Relaxed structures from a DFT study of interstitial H in amorphous In-Ga-Zn oxide (In:Ga:Zn = 1:1:2)

They can include metastable forms and reference structures, such as a clean host or a free molecule. Learned potentials proposed many of the starting structures, and made any amorphous part.

A periodic cell (Ga18HIn18O90Zn36, charge +1), relaxed in r2SCAN:
163
Lattice="12.9094 0 0 0 12.9094 0 0 0 12.9094" pbc="T T T"
Ga 9.464 0.157 0.077
O 6.041 6.027 0.071
O 7.422 8.891 0.059
Ga 7.54 2.731 0.196
O 4.218 3.586 0.204
Ga 9.224 8.449 0.267
O 2.751 10.39 0.283
O 6.475 1.28 0.432
O 0.371 4.84 0.523
O 2.582 7.192 0.46
Zn 3.85 11.897 0.506
In 11.092 5.606 0.619
Ga 3.547 8.777 0.571
O 0.724 0.275 0.845
O 9.282 6.712 0.806
O 5.769 11.621 0.801
Ga 12.028 8.95 0.938
Zn 7.624 5.869 1.113
O 3.526 0.778 1.248
Zn 12.281 11.901 1.257
Zn 6.334 9.836 1.361
O 10.298 9.294 1.518
O 10.965 3.702 1.575
O 7.678 3.888 1.65
In 0.906 6.724 1.585
O 9.055 12.314 1.662
O 4.742 8.86 1.946
Zn 5.229 1.396 1.979
In 3.215 4.083 1.971
Ga 1.872 0.866 2.119
O 0.473 8.718 2.127
Zn 7.172 12.31 2.07
O 1.631 2.668 2.357
In 12.866 3.94 2.522
O 11.971 6.175 2.529
Zn 9.459 3.768 2.673
O 1.781 5.328 2.904
O 7.016 6.419 2.923
O 7.4 10.442 2.909
O 4.65 2.922 3.006
Zn 6.217 4.479 2.992
O 4.498 5.497 3.005
In 9.533 10.569 3.017
O 11.883 11.199 3.049
O 6.406 0.634 3.336
In 5.152 7.403 3.349
O 2.146 12.765 3.622
Zn 8.563 7.092 3.737
Zn 12.88 9.508 3.796
H 10.808 1.77 4.075
O 9.123 2.471 4.104
O 9.495 5.39 4.088
O 11.734 1.443 4.189
Ga 7.509 1.68 4.342
O 9.395 8.688 4.316
Zn 2.969 5.602 4.415
Zn 2.982 11.155 4.39
Ga 11.556 12.475 4.4
O 9.782 12.007 4.513
O 12.493 4.325 4.577
In 11.51 6.208 4.559
Zn 6.455 10.193 4.565
O 6.633 3.398 4.718
O 1.501 10.064 4.829
Ga 4.772 3.019 4.866
O 5.96 8.386 4.95
O 4.84 11.306 4.889
O 3.348 7.339 5.072
Zn 2.562 0.827 5.17
Zn 8.557 4.061 5.187
O 12.641 7.99 5.171
O 3.521 4.151 5.523
O 4.394 1.383 5.598
Ga 5.537 12.853 5.624
Zn 1.709 8.217 5.668
O 7.254 0.617 5.848
In 12.488 2.812 5.895
Zn 8.71 12.242 6.048
O 12.38 12.278 6.003
Ga 8.902 8.962 6.077
O 7.761 10.455 6.118
O 1.486 1.982 6.225
Zn 0.841 11.002 6.435
O 10.914 6.286 6.6
In 4.725 8.063 6.573
O 2.531 12.121 6.681
O 8.117 7.44 6.81
Zn 2.258 3.72 6.862
O 10.912 2.184 7.039
O 2.978 9.332 7.009
O 8.757 4.248 7.058
O 10.381 9.302 7.148
Ga 9.242 6.043 7.26
Zn 11.412 0.313 7.385
In 11.959 7.97 7.354
Ga 3.848 10.983 7.496
O 5.346 12.237 7.458
Zn 1.714 0.694 7.733
O 1.022 7.319 7.663
O 9.636 12.58 7.699
O 0.481 3.887 7.801
O 5.568 6.525 7.788
Zn 6.831 10.818 7.835
O 5.334 9.629 7.931
Ga 9.774 3.125 8.096
O 0.27 10.226 8.169
O 2.955 4.727 8.426
Zn 10.151 10.664 8.393
O -0.001 0.732 8.623
Zn 5.205 0.891 8.603
Zn 7.238 7.237 8.638
Zn 0.923 5.61 8.666
In 1.841 8.954 8.793
Ga 4.272 5.944 8.884
O 5.333 2.809 8.968
O 3.158 0.976 9.055
Zn 12.655 2.662 9.138
O 8.902 6.158 9.084
O 8.263 10.784 9.09
O 10.93 4.006 9.259
O 11.712 7.027 9.428
O 3.505 7.61 9.373
O 3.275 10.855 9.37
Zn 12.815 11.769 9.39
O 8.994 2.193 9.556
In 8.748 12.869 9.602
In 3.473 3.149 9.751
O 6.718 0.628 9.915
Ga 10.483 5.762 9.914
O 10.936 11.614 9.869
Zn 6.99 2.604 9.96
In 4.848 9.341 10.004
O 6.746 8.199 10.208
Ga 2.896 12.481 10.284
O 4.309 5.248 10.672
O 1.119 5.721 10.662
O 1.351 8.681 10.847
O 5.98 10.803 10.904
O 1.162 12.146 10.912
Zn 12.751 7.387 11.004
In 7.874 9.952 10.977
O 12.392 2.44 11.13
In 10.37 2.995 11.209
O 2.21 2.713 11.284
In 2.772 6.914 11.294
O 4.042 0.111 11.623
O 6.856 3.615 11.614
O 10.398 5.038 11.618
O 9.76 9.304 11.617
Zn 10.934 10.882 11.638
O 8.451 12.2 11.644
Zn 0.839 4.018 11.777
O 4.387 8.348 11.849
In 6.227 12.652 11.822
Zn 1.295 10.365 11.932
Zn 0.04 0.735 11.979
Zn 6.232 7.599 11.998
Ga 5.358 4.615 12.091
Zn 3.436 1.841 12.504
O 9.174 1.987 12.592
O 11.212 12.705 12.59
O 12.136 7.4 12.833
O 12.464 10.384 12.799

A periodic cell (Ga18HIn18O90Zn36, charge +1), relaxed in HSE06:
163
Lattice="12.9094 0 0 0 12.9094 0 0 0 12.9094" pbc="T T T"
O 6.068 6.027 0.048
Ga 9.462 0.161 0.068
O 7.425 8.89 0.054
Ga 7.544 2.732 0.181
O 4.219 3.61 0.209
Ga 9.222 8.45 0.263
O 2.76 10.393 0.293
O 6.469 1.291 0.395
O 2.566 7.212 0.442
O 0.37 4.852 0.517
Zn 3.862 11.907 0.498
In 11.1 5.607 0.623
Ga 3.55 8.779 0.566
O 9.296 6.713 0.793
O 5.779 11.628 0.788
O 0.702 0.298 0.87
Ga 12.019 8.946 0.942
Zn 7.641 5.861 1.101
O 3.52 0.787 1.242
Zn 12.275 11.903 1.263
Zn 6.337 9.843 1.353
O 10.29 9.292 1.518
O 10.987 3.715 1.586
O 7.691 3.882 1.637
In 0.909 6.724 1.576
O 9.059 12.303 1.645
O 4.757 8.835 1.927
Zn 5.232 1.41 1.957
In 3.231 4.09 1.977
Ga 1.874 0.879 2.12
O 0.457 8.7 2.129
Zn 7.18 12.307 2.065
O 1.641 2.684 2.348
In 12.886 3.958 2.511
O 11.99 6.161 2.536
Zn 9.472 3.742 2.669
O 1.805 5.34 2.88
O 7.038 6.414 2.915
O 7.397 10.443 2.907
O 4.665 2.939 2.998
Zn 6.231 4.478 2.989
O 4.515 5.511 3.01
In 9.521 10.562 3.01
O 11.878 11.194 3.055
O 6.427 0.662 3.29
In 5.192 7.398 3.328
O 2.16 12.782 3.619
Zn 8.595 7.071 3.737
Zn 12.884 9.495 3.798
H 10.787 1.754 4.1
O 9.116 2.462 4.107
O 9.518 5.379 4.097
O 11.708 1.425 4.22
Ga 7.499 1.679 4.336
O 9.377 8.694 4.315
Zn 2.987 5.613 4.408
Zn 2.971 11.161 4.39
Ga 11.541 12.456 4.406
O 9.772 11.984 4.506
O 12.516 4.307 4.573
In 11.534 6.179 4.564
Zn 6.452 10.189 4.568
O 6.634 3.395 4.718
O 1.494 10.06 4.839
Ga 4.777 3.022 4.857
O 5.917 8.39 4.944
O 4.841 11.317 4.876
O 3.32 7.326 5.121
Zn 2.564 0.837 5.174
Zn 8.567 4.049 5.187
O 12.629 7.964 5.181
O 3.512 4.137 5.501
O 4.402 1.386 5.58
Ga 5.52 12.846 5.645
Zn 1.692 8.217 5.685
O 7.242 0.595 5.821
In 12.492 2.803 5.889
Zn 8.704 12.229 6.044
O 12.356 12.259 6.006
Ga 8.91 8.953 6.078
O 7.761 10.439 6.127
O 1.478 1.983 6.228
Zn 0.84 11.009 6.444
O 10.907 6.267 6.596
In 4.702 8.068 6.572
O 2.536 12.126 6.681
O 8.129 7.43 6.809
Zn 2.258 3.726 6.852
O 2.97 9.339 7.029
O 10.945 2.198 7.069
O 8.767 4.236 7.057
O 10.382 9.281 7.162
Ga 9.24 6.03 7.263
Zn 11.407 0.31 7.389
In 11.937 7.935 7.357
Ga 3.835 10.985 7.516
O 5.334 12.234 7.465
Zn 1.717 0.698 7.736
O 0.993 7.33 7.691
O 9.625 12.58 7.701
O 0.489 3.89 7.801
O 5.544 6.543 7.79
Zn 6.823 10.798 7.833
O 5.317 9.626 7.935
Ga 9.778 3.123 8.105
O 0.295 10.249 8.185
O 2.968 4.723 8.423
Zn 10.142 10.656 8.399
O 0.002 0.726 8.622
Zn 5.199 0.885 8.623
Zn 7.228 7.222 8.635
Zn 0.935 5.605 8.669
In 1.828 8.958 8.798
Ga 4.262 5.957 8.892
O 5.329 2.805 8.976
O 3.153 0.98 9.064
Zn 12.642 2.654 9.122
O 8.888 6.138 9.082
O 8.255 10.788 9.094
O 10.918 4.009 9.271
O 11.672 7.034 9.445
O 3.493 7.618 9.379
O 3.286 10.866 9.385
Zn 12.821 11.774 9.406
O 9.004 2.183 9.556
In 8.74 12.865 9.596
In 3.481 3.159 9.743
O 6.724 0.627 9.914
Ga 10.463 5.758 9.928
O 10.941 11.605 9.865
Zn 6.993 2.605 9.958
In 4.85 9.348 10.003
O 6.743 8.208 10.198
Ga 2.897 12.489 10.294
O 4.311 5.264 10.672
O 1.127 5.736 10.659
O 1.345 8.689 10.844
O 5.989 10.797 10.908
O 1.172 12.152 10.927
Zn 12.745 7.393 11
In 7.871 9.945 10.969
O 12.389 2.446 11.127
In 10.378 2.996 11.21
O 2.236 2.739 11.277
In 2.762 6.935 11.288
O 4.054 0.118 11.618
O 6.851 3.617 11.609
O 10.397 5.028 11.628
O 9.744 9.314 11.62
Zn 10.931 10.884 11.638
O 8.455 12.217 11.63
Zn 0.849 4.03 11.771
O 4.381 8.357 11.84
In 6.235 12.648 11.813
Zn 1.295 10.366 11.948
Zn 0.025 0.741 11.996
Zn 6.225 7.614 11.994
Ga 5.359 4.624 12.085
Zn 3.451 1.855 12.501
O 9.184 1.995 12.589
O 11.206 12.704 12.591
O 12.127 7.401 12.836
O 12.458 10.381 12.81

A periodic cell (Ga18In18O90Zn36), relaxed in r2SCAN:
162
Lattice="12.9094 0 0 0 12.9094 0 0 0 12.9094" pbc="T T T"
Ga 9.512 0.142 0.063
O 6.053 6.04 0.125
O 7.466 8.913 0.086
Ga 7.602 2.75 0.192
Ga 9.25 8.404 0.24
O 6.467 1.342 0.333
O 4.312 3.576 0.263
O 2.792 10.406 0.328
O 0.362 4.82 0.511
O 2.65 7.193 0.518
Zn 3.919 11.903 0.472
In 11.11 5.595 0.588
Ga 3.584 8.798 0.633
O 9.27 6.645 0.706
O 0.811 0.174 0.79
O 5.842 11.647 0.779
Ga 12.056 8.915 0.957
O 3.601 0.787 1.212
Zn 7.614 5.88 1.179
Zn 12.342 11.855 1.252
Zn 6.365 9.857 1.378
O 10.313 9.197 1.522
O 10.912 3.735 1.623
In 0.931 6.7 1.567
O 9.098 12.244 1.621
O 7.66 3.875 1.695
Zn 5.285 1.461 1.935
Ga 1.937 0.853 2.032
In 3.213 4.058 1.983
O 4.796 8.873 1.989
O 0.538 8.692 2.108
Zn 7.226 12.319 2.081
O 1.624 2.655 2.227
In 12.872 3.92 2.477
O 11.966 6.215 2.511
Zn 9.405 3.951 2.708
O 1.743 5.294 2.926
O 7.409 10.463 2.942
Zn 6.134 4.433 2.992
O 4.471 5.495 2.986
O 6.999 6.393 2.989
In 9.54 10.512 2.981
O 11.873 11.042 2.982
O 4.604 2.879 3.078
O 6.592 0.808 3.201
In 5.133 7.409 3.392
O 2.048 12.847 3.606
O 12.076 1.174 3.83
Zn 8.477 7.17 3.828
Zn 0.098 9.472 3.788
O 9.443 5.463 4.147
O 9.141 2.636 4.248
O 9.439 8.702 4.328
Ga 11.557 12.352 4.268
Ga 7.517 1.749 4.421
Zn 2.96 5.599 4.423
O 12.275 4.206 4.498
In 11.55 6.231 4.543
O 9.793 11.977 4.484
Zn 6.458 10.25 4.612
Zn 2.967 11.492 4.651
Zn 0.959 0.92 4.77
O 6.576 3.432 4.751
O 1.578 10.107 4.831
Ga 4.65 2.931 4.941
O 4.91 11.422 4.933
In 11.149 2.606 4.995
O 3.47 7.326 5.032
O 6.051 8.399 4.956
Zn 8.281 4.302 5.22
O 12.779 7.952 5.179
O 3.348 4.082 5.475
Zn 1.851 8.27 5.633
Ga 5.531 0.005 5.809
O 7.314 0.599 5.847
O 12.498 12.281 5.856
O 4.523 1.486 5.982
Ga 8.989 8.998 6.099
Zn 8.773 12.23 6.063
O 7.817 10.462 6.15
O 1.155 1.959 6.258
Zn 0.85 10.916 6.47
O 11.025 6.297 6.594
In 4.846 8.03 6.601
Zn 2.046 3.552 6.724
O 2.579 11.953 6.708
O 8.234 7.457 6.817
O 10.835 2.135 6.936
O 8.837 4.285 7.037
O 3.071 9.23 7.02
O 10.494 9.307 7.131
Zn 11.559 0.342 7.296
Ga 9.361 6.064 7.266
In 12.082 7.957 7.402
Zn 1.859 0.69 7.506
Ga 3.914 10.918 7.542
O 5.396 12.216 7.583
O 1.117 7.241 7.728
O 9.776 12.553 7.675
O 5.768 6.577 7.837
O 5.407 9.621 7.949
Zn 6.885 10.835 7.875
Ga 9.832 3.131 8.079
O 0.297 10.098 8.164
O 3.221 4.948 8.269
Zn 10.235 10.649 8.396
O 1.2 3.593 8.519
O 0.098 0.574 8.563
Zn 5.166 0.97 8.598
Zn 1.335 5.585 8.738
Zn 7.405 7.276 8.698
In 1.935 8.898 8.818
O 3.128 0.932 9.001
Ga 4.488 6.007 8.965
O 5.232 2.83 9.128
O 9.024 6.141 9.088
O 8.346 10.791 9.09
Zn 12.8 2.422 9.201
O 11.073 3.967 9.177
O 3.645 7.667 9.426
O 3.31 10.804 9.395
Zn 12.874 11.693 9.375
O 9.056 2.21 9.547
In 3.205 3.183 9.49
O 11.748 7.091 9.466
In 8.811 12.888 9.557
O 6.785 0.663 9.867
Ga 10.629 5.718 9.879
O 11.005 11.572 9.886
Zn 6.943 2.62 10.013
In 4.922 9.35 10.043
Ga 2.913 12.469 10.247
O 6.835 8.213 10.257
O 4.408 5.388 10.748
O 1.247 5.754 10.737
O 1.44 8.674 10.876
O 6.054 10.838 10.872
O 1.202 12.093 10.906
Zn 12.851 7.371 11.009
In 7.939 9.989 10.997
O 12.423 2.349 11.162
In 10.427 2.949 11.166
O 2.299 2.751 11.294
In 2.901 6.939 11.35
O 4.081 0.091 11.579
O 6.953 3.691 11.627
O 10.522 4.98 11.571
O 9.801 9.288 11.618
Zn 10.997 10.845 11.643
O 8.501 12.225 11.61
Zn 0.925 4.011 11.779
In 6.275 12.687 11.778
O 4.465 8.409 11.923
Zn 0.084 0.662 11.972
Zn 6.285 7.603 12.041
Zn 1.355 10.35 11.957
Ga 5.401 4.622 12.109
Zn 3.552 1.862 12.43
O 9.229 1.983 12.604
O 11.256 12.661 12.605
O 12.178 7.377 12.83
O 12.507 10.334 12.805

A periodic cell (Ga18In18O90Zn36), relaxed in HSE06:
162
Lattice="12.9094 0 0 0 12.9094 0 0 0 12.9094" pbc="T T T"
Ga 9.507 0.146 0.057
O 6.078 6.047 0.118
O 7.465 8.913 0.086
Ga 7.603 2.752 0.183
Ga 9.244 8.406 0.241
O 6.458 1.354 0.307
O 4.297 3.604 0.265
O 2.797 10.413 0.339
O 0.364 4.832 0.511
O 2.631 7.218 0.504
Zn 3.924 11.918 0.469
In 11.116 5.594 0.59
Ga 3.583 8.805 0.637
O 9.285 6.65 0.706
O 0.79 0.192 0.809
O 5.846 11.656 0.774
Ga 12.046 8.907 0.96
O 3.591 0.803 1.204
Zn 7.626 5.885 1.18
Zn 12.336 11.852 1.256
Zn 6.36 9.863 1.376
O 10.305 9.2 1.52
O 10.93 3.749 1.632
In 0.934 6.698 1.562
O 9.099 12.24 1.609
O 7.668 3.877 1.683
Zn 5.282 1.471 1.925
Ga 1.934 0.867 2.032
In 3.222 4.058 1.995
O 4.8 8.855 1.985
O 0.521 8.672 2.109
Zn 7.232 12.319 2.081
O 1.623 2.67 2.226
In 12.882 3.939 2.472
O 11.984 6.198 2.522
Zn 9.41 3.937 2.704
O 1.76 5.3 2.912
O 7.409 10.467 2.938
Zn 6.144 4.443 2.994
O 4.48 5.505 2.988
O 7.006 6.398 2.993
In 9.529 10.507 2.975
O 11.867 11.033 2.988
O 4.609 2.891 3.082
O 6.619 0.84 3.162
In 5.145 7.408 3.394
O 2.056 12.857 3.599
O 12.049 1.152 3.845
Zn 8.498 7.15 3.838
Zn 0.099 9.458 3.788
O 9.459 5.452 4.155
O 9.142 2.635 4.251
O 9.423 8.711 4.328
Ga 11.542 12.33 4.274
Ga 7.511 1.755 4.413
Zn 2.975 5.602 4.42
O 12.277 4.187 4.494
In 11.57 6.207 4.55
O 9.785 11.953 4.481
Zn 6.462 10.247 4.613
Zn 2.969 11.49 4.637
O 6.582 3.436 4.749
Zn 0.932 0.896 4.761
O 1.578 10.1 4.827
Ga 4.658 2.943 4.944
O 4.92 11.441 4.903
In 11.143 2.598 4.985
O 3.472 7.325 5.039
O 6.025 8.405 4.96
Zn 8.293 4.292 5.233
O 12.78 7.929 5.185
O 3.354 4.088 5.48
Zn 1.856 8.272 5.629
Ga 5.527 0.003 5.808
O 7.311 0.587 5.818
O 12.485 12.266 5.856
O 4.55 1.498 5.978
Ga 8.998 8.99 6.101
Zn 8.77 12.224 6.062
O 1.174 1.93 6.246
O 7.824 10.45 6.16
Zn 0.854 10.913 6.466
O 11.024 6.292 6.59
In 4.835 8.035 6.601
Zn 2.029 3.534 6.694
O 2.589 11.94 6.701
O 8.245 7.448 6.814
O 10.831 2.138 6.92
O 8.843 4.284 7.049
O 3.07 9.224 7.031
O 10.495 9.287 7.147
Zn 11.553 0.345 7.297
Ga 9.367 6.061 7.275
In 12.076 7.937 7.407
Zn 1.861 0.67 7.506
Ga 3.907 10.914 7.556
O 5.391 12.211 7.574
O 1.099 7.239 7.75
O 9.764 12.554 7.685
O 5.746 6.595 7.842
Zn 6.879 10.821 7.87
O 5.393 9.621 7.953
Ga 9.841 3.126 8.08
O 0.317 10.094 8.16
O 3.225 4.952 8.302
Zn 10.218 10.643 8.405
O 1.211 3.582 8.503
O 0.1 0.558 8.557
Zn 5.163 0.965 8.598
Zn 1.344 5.578 8.75
Zn 7.398 7.264 8.698
In 1.929 8.89 8.815
O 3.126 0.925 9.004
Ga 4.481 6.025 8.982
O 5.221 2.83 9.121
O 9.019 6.143 9.089
O 8.333 10.802 9.099
Zn 12.838 2.397 9.219
O 11.056 3.974 9.185
O 3.639 7.685 9.435
O 3.32 10.81 9.402
Zn 12.886 11.678 9.378
O 9.071 2.197 9.543
In 3.204 3.173 9.469
O 11.73 7.084 9.477
In 8.79 12.893 9.551
O 6.78 0.67 9.869
Ga 10.613 5.714 9.892
O 11.025 11.542 9.882
Zn 6.924 2.628 10.013
In 4.922 9.359 10.045
O 6.83 8.226 10.251
Ga 2.917 12.469 10.254
O 1.262 5.77 10.744
O 4.431 5.442 10.768
O 1.435 8.681 10.868
O 6.058 10.838 10.881
O 1.212 12.091 10.911
Zn 12.85 7.374 11.008
In 7.932 9.988 10.994
O 12.409 2.334 11.154
In 10.429 2.947 11.156
O 2.314 2.773 11.275
In 2.901 6.963 11.349
O 4.087 0.098 11.576
O 6.939 3.693 11.627
O 10.519 4.967 11.579
O 9.78 9.296 11.623
Zn 10.994 10.838 11.645
O 8.499 12.242 11.597
Zn 0.956 4.036 11.785
In 6.277 12.687 11.776
O 4.458 8.428 11.923
Zn 0.063 0.655 11.986
Zn 6.273 7.617 12.039
Zn 1.355 10.348 11.969
Ga 5.4 4.639 12.118
Zn 3.559 1.878 12.422
O 9.233 1.989 12.598
O 11.245 12.651 12.608
O 12.168 7.374 12.833
O 12.503 10.326 12.814

A periodic cell (Ga18HIn18O90Zn36, charge +1), relaxed in r2SCAN:
163
Lattice="12.9094 0 0 0 12.9094 0 0 0 12.9094" pbc="T T T"
Ga 9.514 0.138 0.085
O 6.049 6.023 0.097
O 7.471 8.9 0.08
Ga 7.599 2.744 0.18
O 4.29 3.569 0.217
Ga 9.261 8.412 0.238
O 2.795 10.389 0.314
O 6.481 1.329 0.355
O 0.357 4.818 0.518
O 2.645 7.181 0.508
Zn 3.915 11.885 0.518
In 11.117 5.584 0.594
Ga 3.59 8.781 0.621
O 9.291 6.655 0.716
O 0.808 0.187 0.823
O 5.844 11.637 0.801
Ga 12.05 8.919 0.953
Zn 7.622 5.898 1.135
O 3.59 0.771 1.244
Zn 12.348 11.85 1.256
Zn 6.383 9.848 1.379
O 10.313 9.217 1.522
O 10.923 3.725 1.645
In 0.923 6.712 1.561
O 7.664 3.891 1.661
O 9.103 12.268 1.658
Zn 5.281 1.448 1.932
In 3.21 4.092 1.933
O 4.802 8.878 1.975
Ga 1.931 0.864 2.077
O 0.527 8.702 2.11
Zn 7.225 12.317 2.098
O 1.639 2.674 2.228
In 12.884 3.927 2.494
O 11.972 6.204 2.524
Zn 9.386 3.977 2.676
Zn 6.137 4.471 2.915
O 1.743 5.305 2.911
O 4.472 5.535 2.934
O 7.417 10.459 2.95
O 4.646 2.938 2.996
O 7.022 6.405 2.959
In 9.544 10.521 2.995
O 11.873 11.068 3.003
O 6.547 0.777 3.233
In 5.16 7.426 3.381
O 2.042 12.886 3.663
Zn 8.508 7.175 3.794
Zn 0.088 9.475 3.79
O 12.088 1.217 3.918
O 9.458 5.456 4.14
O 9.098 2.639 4.208
O 9.452 8.706 4.331
Ga 11.55 12.373 4.283
Ga 7.49 1.748 4.412
Zn 2.969 5.644 4.37
O 12.31 4.196 4.536
O 9.8 11.985 4.517
In 11.575 6.23 4.553
Zn 6.458 10.243 4.614
Zn 2.964 11.492 4.639
O 6.58 3.451 4.724
O 1.565 10.125 4.83
Zn 0.877 0.874 4.869
Ga 4.7 3.001 4.85
In 11.049 2.675 4.964
O 3.48 7.353 5.013
O 6.076 8.388 4.96
O 4.896 11.391 4.96
Zn 8.256 4.335 5.198
O 12.792 7.958 5.189
O 3.425 4.149 5.436
Zn 1.86 8.284 5.612
Ga 5.513 0.001 5.791
O 4.451 1.467 5.759
O 7.281 0.627 5.863
H 2.902 1.575 5.902
O 12.555 12.353 5.864
Ga 8.989 8.993 6.1
Zn 8.731 12.24 6.066
O 1.947 1.807 6.169
O 7.816 10.46 6.154
Zn 0.855 10.899 6.479
O 11.032 6.293 6.594
In 4.85 8.027 6.59
O 2.582 11.932 6.737
Zn 2.246 3.709 6.823
O 8.245 7.45 6.826
O 10.91 2.164 6.927
O 8.874 4.263 6.998
O 3.064 9.21 7.026
O 10.5 9.314 7.129
Zn 11.508 0.33 7.305
Ga 9.369 6.05 7.26
In 12.078 7.952 7.408
Ga 3.919 10.895 7.547
O 5.384 12.234 7.573
Zn 1.846 0.557 7.698
O 9.748 12.566 7.672
O 5.758 6.559 7.823
O 1.102 7.218 7.755
O 5.404 9.621 7.945
Zn 6.883 10.835 7.875
Ga 9.851 3.122 8.07
O 0.296 10.111 8.175
O 3.205 4.907 8.277
O 1.183 3.553 8.435
Zn 10.224 10.648 8.398
O 0.083 0.61 8.531
Zn 5.19 0.904 8.703
Zn 7.403 7.252 8.691
Zn 1.275 5.56 8.758
In 1.929 8.882 8.82
Ga 4.478 5.994 8.95
O 3.162 0.902 9.089
O 5.238 2.801 9.107
O 9.011 6.094 9.079
O 8.344 10.796 9.092
Zn 12.761 2.471 9.216
O 11.085 3.955 9.184
O 3.639 7.641 9.422
O 3.316 10.779 9.41
Zn 12.866 11.7 9.388
O 9.061 2.203 9.532
O 11.733 7.077 9.473
In 3.233 3.167 9.556
In 8.824 12.879 9.586
O 6.8 0.652 9.913
Ga 10.613 5.708 9.889
O 10.993 11.602 9.878
Zn 6.96 2.618 9.991
In 4.924 9.332 10.043
O 6.837 8.201 10.244
Ga 2.934 12.416 10.312
O 4.378 5.329 10.716
O 1.232 5.721 10.739
O 1.433 8.652 10.875
O 6.054 10.826 10.874
O 1.193 12.086 10.91
Zn 12.838 7.361 11.013
In 7.939 9.975 10.992
O 12.411 2.342 11.165
In 10.414 2.941 11.174
O 2.264 2.713 11.306
In 2.891 6.916 11.343
O 4.094 0.067 11.627
O 6.954 3.675 11.609
O 10.508 4.97 11.58
O 9.809 9.29 11.611
Zn 10.987 10.86 11.643
O 8.512 12.203 11.633
Zn 0.908 3.99 11.801
In 6.287 12.661 11.816
O 4.463 8.38 11.91
Zn 0.089 0.672 12.002
Zn 6.289 7.597 12.032
Zn 1.347 10.325 11.96
Ga 5.402 4.604 12.082
Zn 3.529 1.833 12.456
O 9.227 1.973 12.605
O 11.257 12.663 12.615
O 12.179 7.373 12.838
O 12.502 10.337 12.8

A periodic cell (Ga18HIn18O90Zn36, charge +1), relaxed in HSE06:
163
Lattice="12.9094 0 0 0 12.9094 0 0 0 12.9094" pbc="T T T"
Ga 9.51 0.143 0.081
O 6.074 6.029 0.084
O 7.47 8.901 0.079
Ga 7.598 2.746 0.171
O 4.279 3.597 0.221
Ga 9.255 8.415 0.239
O 6.47 1.34 0.327
O 2.801 10.394 0.323
O 0.355 4.831 0.517
O 2.628 7.204 0.494
Zn 3.922 11.897 0.514
In 11.12 5.585 0.595
Ga 3.59 8.787 0.622
O 9.303 6.659 0.708
O 0.789 0.205 0.842
O 5.85 11.645 0.795
Ga 12.04 8.912 0.956
Zn 7.632 5.902 1.135
O 3.582 0.783 1.239
Zn 12.343 11.848 1.259
Zn 6.379 9.853 1.379
O 10.305 9.22 1.522
In 0.924 6.71 1.554
O 9.106 12.263 1.648
O 10.938 3.741 1.652
O 7.672 3.892 1.651
Zn 5.281 1.456 1.921
In 3.219 4.09 1.944
O 4.806 8.859 1.969
Ga 1.929 0.878 2.077
O 0.511 8.682 2.111
Zn 7.232 12.315 2.098
O 1.639 2.687 2.227
In 12.893 3.944 2.486
O 11.987 6.192 2.531
Zn 9.391 3.962 2.676
Zn 6.147 4.478 2.918
O 1.759 5.311 2.894
O 4.48 5.543 2.936
O 7.419 10.462 2.948
O 4.654 2.949 2.996
O 7.026 6.411 2.959
In 9.538 10.519 2.993
O 11.87 11.061 3.009
O 6.577 0.808 3.196
In 5.167 7.424 3.381
O 2.049 12.891 3.655
Zn 8.523 7.157 3.806
Zn 0.091 9.461 3.791
O 12.078 1.2 3.933
O 9.466 5.448 4.147
O 9.105 2.638 4.218
O 9.435 8.714 4.332
Ga 11.546 12.358 4.288
Ga 7.49 1.752 4.406
Zn 2.984 5.643 4.365
O 12.306 4.181 4.524
O 9.8 11.969 4.514
In 11.589 6.208 4.556
Zn 6.463 10.238 4.616
Zn 2.967 11.486 4.628
O 6.586 3.451 4.723
Ga 4.708 3.005 4.848
O 1.565 10.117 4.831
Zn 0.878 0.853 4.869
O 4.906 11.406 4.933
In 11.056 2.662 4.957
O 3.478 7.349 5.023
O 6.047 8.392 4.962
Zn 8.27 4.32 5.214
O 12.789 7.935 5.195
O 3.432 4.149 5.435
Zn 1.861 8.283 5.613
O 4.458 1.471 5.745
Ga 5.506 0 5.791
O 7.276 0.615 5.837
H 2.902 1.577 5.891
O 12.55 12.345 5.864
Ga 8.998 8.986 6.104
Zn 8.732 12.235 6.063
O 1.955 1.802 6.161
O 7.823 10.45 6.163
Zn 0.861 10.899 6.48
O 11.029 6.286 6.587
In 4.837 8.033 6.59
O 2.588 11.926 6.736
Zn 2.249 3.704 6.816
O 8.254 7.441 6.824
O 10.898 2.165 6.913
O 8.871 4.263 7.016
O 3.061 9.208 7.037
O 10.5 9.29 7.148
Zn 11.502 0.334 7.304
Ga 9.373 6.047 7.268
In 12.071 7.928 7.408
Ga 3.911 10.895 7.562
O 5.377 12.231 7.565
Zn 1.852 0.556 7.693
O 9.74 12.563 7.68
O 5.733 6.576 7.826
O 1.086 7.219 7.772
O 5.391 9.623 7.949
Zn 6.877 10.823 7.871
Ga 9.854 3.116 8.073
O 0.315 10.114 8.177
O 3.207 4.903 8.293
O 1.194 3.543 8.435
Zn 10.209 10.64 8.408
O 0.085 0.603 8.523
Zn 5.185 0.895 8.71
Zn 7.394 7.239 8.69
Zn 1.284 5.555 8.77
In 1.921 8.877 8.819
Ga 4.465 6.007 8.958
O 3.158 0.895 9.093
O 5.223 2.797 9.104
O 9.01 6.096 9.081
O 8.332 10.805 9.1
Zn 12.775 2.457 9.224
O 11.074 3.953 9.189
O 3.63 7.653 9.428
O 3.325 10.785 9.419
Zn 12.873 11.696 9.391
O 9.076 2.189 9.532
In 3.229 3.156 9.543
O 11.723 7.064 9.479
In 8.81 12.879 9.582
O 6.798 0.656 9.913
Ga 10.604 5.7 9.898
O 11.005 11.585 9.875
Zn 6.943 2.621 9.992
In 4.924 9.338 10.043
O 6.832 8.212 10.236
Ga 2.935 12.416 10.32
O 4.393 5.372 10.727
O 1.247 5.735 10.744
O 1.428 8.658 10.867
O 6.057 10.823 10.882
O 1.2 12.084 10.916
Zn 12.838 7.363 11.012
In 7.932 9.972 10.988
O 12.401 2.335 11.162
In 10.416 2.937 11.171
O 2.281 2.735 11.297
In 2.89 6.937 11.341
O 4.099 0.073 11.624
O 6.94 3.676 11.608
O 10.509 4.956 11.584
O 9.789 9.3 11.616
Zn 10.983 10.858 11.644
O 8.511 12.22 11.623
Zn 0.927 4.01 11.804
In 6.289 12.659 11.812
O 4.456 8.394 11.907
Zn 0.07 0.669 12.017
Zn 6.279 7.611 12.029
Zn 1.346 10.323 11.972
Ga 5.399 4.62 12.085
Zn 3.54 1.848 12.452
O 9.229 1.98 12.602
O 11.247 12.656 12.619
O 12.17 7.371 12.84
O 12.497 10.331 12.81
